Relaxed structures from a DFT study of Ti(C2H5)I3 adsorbed on Al-terminated γ-TiAl(110)

They can include metastable forms and reference structures, such as a clean host or a free molecule. Learned potentials proposed many of the starting structures, and made any amorphous part.

A slab (Al48C2H5I3Ti37), relaxed in rev-vdW-DF2 with the first 48 atoms held:
95
Lattice="12.1905 0 0 -4.0635 11.2331 0 0 0 25" pbc="T T F"
Al 0 1.404 6
Al 4.064 1.404 6
Al 8.127 1.404 6
Al 0 4.212 6
Al 4.064 4.212 6
Al 8.127 4.212 6
Al 0 7.021 6
Al 4.064 7.021 6
Al 8.127 7.021 6
Al 0 9.829 6
Al 4.064 9.829 6
Al 8.127 9.829 6
Ti 2.032 0 7.404
Ti 6.095 0 7.404
Ti 10.159 0 7.404
Ti 2.032 2.808 7.404
Ti 6.095 2.808 7.404
Ti 10.159 2.808 7.404
Ti -2.032 5.617 7.404
Ti 2.032 5.617 7.404
Ti 6.095 5.617 7.404
Ti -2.032 8.425 7.404
Ti 2.032 8.425 7.404
Ti 6.095 8.425 7.404
Al 0 1.404 8.808
Al 4.064 1.404 8.808
Al 8.127 1.404 8.808
Al 0 4.212 8.808
Al 4.064 4.212 8.808
Al 8.127 4.212 8.808
Al 0 7.021 8.808
Al 4.064 7.021 8.808
Al 8.127 7.021 8.808
Al 0 9.829 8.808
Al 4.064 9.829 8.808
Al 8.127 9.829 8.808
Ti 2.032 0 10.212
Ti 6.095 0 10.212
Ti 10.159 0 10.212
Ti 2.032 2.808 10.212
Ti 6.095 2.808 10.212
Ti 10.159 2.808 10.212
Ti -2.032 5.617 10.212
Ti 2.032 5.617 10.212
Ti 6.095 5.617 10.212
Ti -2.032 8.425 10.212
Ti 2.032 8.425 10.212
Ti 6.095 8.425 10.212
Al 0.003 1.403 11.619
Al 4.056 1.399 11.621
Al 8.131 1.406 11.635
Al -0.001 4.219 11.625
Al 4.06 4.208 11.631
Al 8.131 4.212 11.62
Al -0.006 7.042 11.647
Al 4.065 7.013 11.621
Al 8.132 7.03 11.631
Al -0.011 9.817 11.642
Al 4.069 9.846 11.626
Al 8.13 9.815 11.651
Ti 2.035 2.802 13.033
Ti 6.091 2.802 13.04
Ti 10.16 2.826 13.034
Ti 2.025 5.631 13.04
Ti 6.094 5.619 13.029
Ti 2.103 8.433 13.035
Ti 6.043 8.432 13.026
Ti -2.02 5.645 13.06
Ti -2.066 11.205 13.062
Ti 2.025 11.226 13.051
Ti 6.126 11.23 13.054
Ti -2.056 8.427 13.2
Al 0.001 1.435 14.327
Al 4.06 1.413 14.341
Al 0.006 4.212 14.344
Al 8.122 4.199 14.332
Al 8.134 1.401 14.355
Al 4.06 4.22 14.354
Al 4.069 7.013 14.382
Al 8.04 7.011 14.43
Al 0.066 9.818 14.432
Al 4.081 9.846 14.388
Al 0.067 7.039 14.494
Al 8.071 9.838 14.592
Ti -2.142 8.508 15.953
C 8.175 9.886 16.734
H 11.2 0.573 16.798
H 0.788 0.723 16.915
H 7.218 9.361 16.903
I 8.321 6.492 17.11
I -0.548 10.579 17.064
C 12.111 0.107 17.208
I -0.096 6.818 17.192
H -3.34 9.377 17.466
H 12.033 0.165 18.307

A slab (Al48C2H5I3Ti37), relaxed in rev-vdW-DF2 with the first 48 atoms held:
95
Lattice="12.1905 0 0 -4.0635 11.2331 0 0 0 25" pbc="T T F"
Al 0 1.404 6
Al 4.064 1.404 6
Al 8.127 1.404 6
Al 0 4.212 6
Al 4.064 4.212 6
Al 8.127 4.212 6
Al 0 7.021 6
Al 4.064 7.021 6
Al 8.127 7.021 6
Al 0 9.829 6
Al 4.064 9.829 6
Al 8.127 9.829 6
Ti 2.032 0 7.404
Ti 6.095 0 7.404
Ti 10.159 0 7.404
Ti 2.032 2.808 7.404
Ti 6.095 2.808 7.404
Ti 10.159 2.808 7.404
Ti -2.032 5.617 7.404
Ti 2.032 5.617 7.404
Ti 6.095 5.617 7.404
Ti -2.032 8.425 7.404
Ti 2.032 8.425 7.404
Ti 6.095 8.425 7.404
Al 0 1.404 8.808
Al 4.064 1.404 8.808
Al 8.127 1.404 8.808
Al 0 4.212 8.808
Al 4.064 4.212 8.808
Al 8.127 4.212 8.808
Al 0 7.021 8.808
Al 4.064 7.021 8.808
Al 8.127 7.021 8.808
Al 0 9.829 8.808
Al 4.064 9.829 8.808
Al 8.127 9.829 8.808
Ti 2.032 0 10.212
Ti 6.095 0 10.212
Ti 10.159 0 10.212
Ti 2.032 2.808 10.212
Ti 6.095 2.808 10.212
Ti 10.159 2.808 10.212
Ti -2.032 5.617 10.212
Ti 2.032 5.617 10.212
Ti 6.095 5.617 10.212
Ti -2.032 8.425 10.212
Ti 2.032 8.425 10.212
Ti 6.095 8.425 10.212
Al -0.009 1.419 11.638
Al 4.068 1.387 11.624
Al -0.007 4.195 11.647
Al 4.066 4.221 11.62
Al 8.132 4.202 11.634
Al -0.005 7.017 11.626
Al 4.063 7.023 11.63
Al 8.132 7.021 11.621
Al -0.001 9.828 11.636
Al 4.067 9.832 11.624
Al 8.124 9.831 11.618
Al 8.133 1.417 11.651
Ti 2.017 0.007 13.041
Ti 2.105 2.805 13.03
Ti 6.045 2.799 13.029
Ti 2.021 5.607 13.042
Ti 6.098 5.614 13.029
Ti -2.038 8.415 13.043
Ti 2.022 8.421 13.037
Ti 6.109 8.435 13.031
Ti 6.129 0.004 13.061
Ti 10.141 0.029 13.052
Ti -2.022 5.587 13.065
Ti 10.137 2.811 13.196
Al 0.002 7.029 14.35
Al 4.068 7.011 14.347
Al 8.117 7.03 14.337
Al 4.061 9.797 14.332
Al 8.128 9.824 14.344
Al 0.074 1.421 14.431
Al 4.069 1.389 14.377
Al 4.071 4.221 14.38
Al 8.033 4.22 14.439
Al -0.005 9.837 14.352
Al 0.066 4.196 14.494
Al 8.088 1.398 14.582
Ti 10.046 2.732 15.954
H 6.268 0.509 16.723
C 8.332 1.233 16.72
H 8.727 0.208 16.816
H 6.403 2.252 17.043
I 11.746 0.673 17.052
I 8.306 4.683 17.138
C 6.878 1.276 17.224
I -0.11 4.44 17.189
H 8.928 1.812 17.472
H 6.839 1.077 18.308

A slab (Al48C2H5I3Ti37), relaxed in rev-vdW-DF2 with the first 48 atoms held:
95
Lattice="12.1905 0 0 -4.0635 11.2331 0 0 0 25" pbc="T T F"
Al 0 1.404 6
Al 4.064 1.404 6
Al 8.127 1.404 6
Al 0 4.212 6
Al 4.064 4.212 6
Al 8.127 4.212 6
Al 0 7.021 6
Al 4.064 7.021 6
Al 8.127 7.021 6
Al 0 9.829 6
Al 4.064 9.829 6
Al 8.127 9.829 6
Ti 2.032 0 7.404
Ti 6.095 0 7.404
Ti 10.159 0 7.404
Ti 2.032 2.808 7.404
Ti 6.095 2.808 7.404
Ti 10.159 2.808 7.404
Ti -2.032 5.617 7.404
Ti 2.032 5.617 7.404
Ti 6.095 5.617 7.404
Ti -2.032 8.425 7.404
Ti 2.032 8.425 7.404
Ti 6.095 8.425 7.404
Al 0 1.404 8.808
Al 4.064 1.404 8.808
Al 8.127 1.404 8.808
Al 0 4.212 8.808
Al 4.064 4.212 8.808
Al 8.127 4.212 8.808
Al 0 7.021 8.808
Al 4.064 7.021 8.808
Al 8.127 7.021 8.808
Al 0 9.829 8.808
Al 4.064 9.829 8.808
Al 8.127 9.829 8.808
Ti 2.032 0 10.212
Ti 6.095 0 10.212
Ti 10.159 0 10.212
Ti 2.032 2.808 10.212
Ti 6.095 2.808 10.212
Ti 10.159 2.808 10.212
Ti -2.032 5.617 10.212
Ti 2.032 5.617 10.212
Ti 6.095 5.617 10.212
Ti -2.032 8.425 10.212
Ti 2.032 8.425 10.212
Ti 6.095 8.425 10.212
Al 0.005 1.402 11.618
Al 4.061 1.415 11.629
Al 8.122 1.399 11.635
Al 0.006 4.224 11.631
Al 8.129 4.201 11.622
Al 0.003 7.006 11.646
Al 4.053 7.006 11.632
Al 8.135 7.035 11.624
Al 0.001 9.827 11.623
Al 4.055 9.827 11.618
Al 8.133 9.83 11.635
Al 4.057 4.234 11.653
Ti 2.033 0.017 13.033
Ti 10.162 2.809 13.028
Ti 6.171 5.615 13.035
Ti 10.113 5.623 13.027
Ti 1.996 8.396 13.047
Ti 6.098 8.416 13.032
Ti 2.03 11.229 13.036
Ti 6.091 11.225 13.046
Ti 2.042 2.841 13.063
Ti 6.081 2.824 13.052
Ti -1.996 8.418 13.065
Ti 2.003 5.622 13.183
Al -0.002 1.389 14.331
Al -0.007 9.855 14.335
Al 4.064 1.407 14.351
Al 8.125 1.41 14.357
Al -0.082 4.215 14.429
Al 8.139 4.202 14.382
Al 4.135 6.985 14.392
Al 8.138 7.034 14.384
Al 4.057 9.836 14.35
Al 8.131 9.822 14.354
Al 4.115 4.229 14.523
Al -0.035 7.016 14.544
Ti 1.911 5.772 16.017
H 0.501 8.265 16.687
H -0.803 7.054 16.775
C 0.293 7.191 16.791
I 3.714 8.004 16.929
I 0.116 3.632 17.06
I 3.959 4.155 17.264
H 1.717 6.002 18.099
C 0.832 6.704 18.14
H 0.081 6.139 18.704
H 1.21 7.543 18.74

A slab (Al48C2H5I3Ti37), relaxed in rev-vdW-DF2 with the first 48 atoms held:
95
Lattice="12.1905 0 0 -4.0635 11.2331 0 0 0 25" pbc="T T F"
Al 0 1.404 6
Al 4.064 1.404 6
Al 8.127 1.404 6
Al 0 4.212 6
Al 4.064 4.212 6
Al 8.127 4.212 6
Al 0 7.021 6
Al 4.064 7.021 6
Al 8.127 7.021 6
Al 0 9.829 6
Al 4.064 9.829 6
Al 8.127 9.829 6
Ti 2.032 0 7.404
Ti 6.095 0 7.404
Ti 10.159 0 7.404
Ti 2.032 2.808 7.404
Ti 6.095 2.808 7.404
Ti 10.159 2.808 7.404
Ti -2.032 5.617 7.404
Ti 2.032 5.617 7.404
Ti 6.095 5.617 7.404
Ti -2.032 8.425 7.404
Ti 2.032 8.425 7.404
Ti 6.095 8.425 7.404
Al 0 1.404 8.808
Al 4.064 1.404 8.808
Al 8.127 1.404 8.808
Al 0 4.212 8.808
Al 4.064 4.212 8.808
Al 8.127 4.212 8.808
Al 0 7.021 8.808
Al 4.064 7.021 8.808
Al 8.127 7.021 8.808
Al 0 9.829 8.808
Al 4.064 9.829 8.808
Al 8.127 9.829 8.808
Ti 2.032 0 10.212
Ti 6.095 0 10.212
Ti 10.159 0 10.212
Ti 2.032 2.808 10.212
Ti 6.095 2.808 10.212
Ti 10.159 2.808 10.212
Ti -2.032 5.617 10.212
Ti 2.032 5.617 10.212
Ti 6.095 5.617 10.212
Ti -2.032 8.425 10.212
Ti 2.032 8.425 10.212
Ti 6.095 8.425 10.212
Al -0.005 1.389 11.615
Al 4.065 1.405 11.642
Al 8.134 1.412 11.613
Al -0.001 4.21 11.618
Al 4.078 4.216 11.646
Al 8.115 4.239 11.65
Al 0.009 7.019 11.611
Al 4.076 9.808 11.634
Al 8.11 9.8 11.632
Al 0.009 9.861 11.621
Al 4.067 7.009 11.651
Al 8.114 7.014 11.656
Ti 1.974 2.769 13.038
Ti 6.124 2.81 13.034
Ti 10.184 2.8 13.014
Ti -2 5.641 13.048
Ti 2.014 5.603 13.036
Ti -1.944 8.449 13.012
Ti 1.983 8.454 12.999
Ti -2.082 11.213 13.049
Ti 6.107 11.201 12.988
Ti 6.165 0.019 13.069
Ti 6.048 8.352 13.166
Ti 6.072 5.651 13.316
Al 4.058 1.387 14.333
Al 8.171 1.42 14.336
Al 3.903 4.14 14.336
Al -0.04 1.371 14.366
Al -0.008 4.21 14.351
Al 8.31 4.206 14.364
Al 0.022 7.033 14.372
Al 4.071 9.834 14.438
Al 8.114 9.797 14.358
Al 0.017 9.864 14.357
Al 3.839 7.023 14.489
Al 8.293 7.074 14.462
Ti 5.862 7.822 15.955
I 6.123 4.821 16.245
H 3.244 6.198 16.582
C 3.766 7.165 16.705
H 2.994 7.948 16.713
I 5.075 10.349 17.062
I 8.396 7.783 17.207
C 4.519 7.153 18.038
H 5.614 7.429 18
H 4.524 6.154 18.494
H 4.103 7.888 18.74
